Relaxed point defects in Sc6Hf2N7 (P3m1)

Each is one defect in a periodic cell, named by the atoms that it adds and removes. Nearby atoms may have rearranged, and its site needn't be the most stable one. Unless it was free, the lattice is the bulk crystal's, which may come from another functional.

O in place of one N atom (Hf14N48OSc42, net moment 4.3 μB), relaxed in r2SCAN:
105
Lattice="-7.9741 -2.7623 0 1.5948 8.287 0 17.5431 2.7623 -20.8562" pbc="T T T"
Sc 9.569 1.843 -19.501
Sc 12.761 1.841 -19.507
Sc 11.163 4.609 -19.509
Sc 14.351 4.603 -19.509
Sc 12.762 7.367 -19.509
Sc 15.949 7.371 -19.507
Sc 17.54 10.129 -19.507
N 7.981 0.927 -18.252
N 9.569 3.677 -18.252
N 12.751 3.682 -18.257
N 14.36 6.442 -18.257
N 11.165 6.456 -18.257
N 12.752 9.214 -18.252
N 15.948 9.21 -18.265
Sc 7.943 2.783 -16.967
Sc 11.195 2.783 -16.967
Sc 11.164 8.254 -16.967
Sc 6.387 0.002 -16.944
Sc 9.565 5.521 -16.944
Sc 12.759 5.527 -16.943
Sc 14.351 8.296 -16.944
N 6.393 1.847 -15.655
O 9.569 1.844 -15.656
N 7.983 4.595 -15.655
N 11.159 4.593 -15.655
N 9.575 7.382 -15.655
N 12.749 7.38 -15.655
N 14.339 10.13 -15.655
Sc 4.779 0.924 -14.379
Sc 7.945 0.907 -14.356
Sc 6.383 3.681 -14.379
Sc 9.569 3.721 -14.356
Sc 7.974 6.449 -14.379
Sc 11.167 6.454 -14.379
Sc 12.789 9.194 -14.356
N 4.785 2.766 -13.032
N 7.983 2.762 -13.049
N 11.157 2.761 -13.049
N 6.372 5.535 -13.044
N 9.567 5.518 -13.044
N 7.984 8.294 -13.044
N 11.164 8.3 -13.049
Sc 3.194 1.846 -11.821
Sc 6.377 1.85 -11.821
Sc 9.568 1.846 -11.832
Sc 4.782 4.604 -11.821
Sc 7.967 4.61 -11.821
Sc 6.384 7.375 -11.821
Sc 9.57 7.364 -11.821
Hf 1.594 0.915 -9.07
Hf 4.785 0.916 -9.07
Hf 3.19 3.677 -9.07
Hf 6.379 3.678 -9.07
Hf 1.595 6.439 -9.07
Hf 4.785 6.44 -9.069
Hf 7.975 6.44 -9.071
N -0.001 -0.005 -7.823
N 3.19 -0.004 -7.824
N 1.595 2.757 -7.822
N 4.784 2.758 -7.82
N 3.19 5.52 -7.824
N 6.379 5.521 -7.822
N 7.975 8.283 -7.822
Sc -1.595 -0.925 -6.505
Sc 0 1.838 -6.505
Sc 3.19 1.838 -6.505
Sc 1.595 4.6 -6.505
Sc 4.785 4.6 -6.505
Sc 3.189 7.362 -6.506
Sc 6.379 7.362 -6.505
N -3.19 -1.844 -5.177
N -1.595 0.918 -5.177
N 1.594 0.918 -5.177
N 0 3.68 -5.177
N 3.189 3.68 -5.176
N 1.595 6.443 -5.177
N 4.784 6.443 -5.177
Sc -3.189 -0.003 -3.963
Sc 0 -0.003 -3.964
Sc -1.595 2.76 -3.964
Sc 1.595 2.76 -3.964
Sc 0 5.522 -3.963
Sc 3.19 5.522 -3.964
Sc 4.785 8.284 -3.963
N -4.785 -0.922 -2.557
N -1.595 -0.921 -2.556
N -3.19 1.84 -2.556
N -0.001 1.841 -2.555
N -1.595 4.603 -2.557
N 1.594 4.602 -2.556
N 3.189 7.366 -2.556
Hf -6.379 -1.841 -1.294
Hf -4.785 0.921 -1.294
Hf -1.595 0.92 -1.294
Hf -3.19 3.682 -1.294
Hf -0.001 3.683 -1.294
Hf -1.595 6.445 -1.295
Hf 1.595 6.445 -1.294
N -6.379 0 -0.035
N -3.189 0.001 -0.032
N 0 0 -0.035
N -4.784 2.763 -0.031
N -1.595 2.763 -0.035
N -3.19 5.525 -0.032
N 0 5.524 -0.032
